Relaxed point defects in MgB2C2 (Cmce)

Each is one defect in a periodic cell, named by the atoms that it adds and removes. Nearby atoms may have rearranged, and its site needn't be the most stable one. Unless it was free, the lattice is the bulk crystal's, which may come from another functional.

One interstitial H atom (B16C16HMg8, net moment 1 μB), relaxed in r2SCAN with the lattice free:
41
Lattice="5.4681 4.74 0.0441 -5.4485 4.7175 -0.0235 0.0464 0.0165 7.3821" pbc="T T T"
Mg -3.803 4.691 0.003
Mg 0.036 6.79 0.079
B -0.002 0.792 1.674
C -1.358 1.603 1.679
C 1.36 1.608 1.676
C 0.016 8.663 1.717
B -1.394 3.171 1.827
B 1.405 3.179 1.805
C 2.733 3.997 1.84
B -2.721 5.568 1.844
C -2.724 3.985 1.852
B 2.736 5.578 1.868
B -1.382 7.902 1.87
B 1.41 7.909 1.901
C 0.005 3.933 1.996
B 0.001 5.525 2.02
C -1.352 6.334 2.019
C 1.364 6.337 2.028
Mg 0.084 2.078 3.617
Mg -1.623 4.698 3.685
Mg 1.552 4.653 3.656
Mg 0.012 7.353 3.757
H 3.244 5.606 4.352
C -1.285 3.086 5.402
C 1.429 3.075 5.372
B 0.062 3.899 5.374
C 2.812 5.437 5.389
C 0.071 5.482 5.415
B -1.277 1.548 5.544
B 1.463 1.508 5.532
B -2.666 3.831 5.545
B 2.793 3.795 5.514
C -2.659 5.411 5.549
B 1.436 6.262 5.528
B -1.327 6.224 5.589
C 0.067 0.754 5.7
C -1.291 7.8 5.712
C 1.427 7.81 5.715
B 0.076 8.623 5.724
Mg 0.063 2.648 7.338
Mg 3.893 4.713 7.399
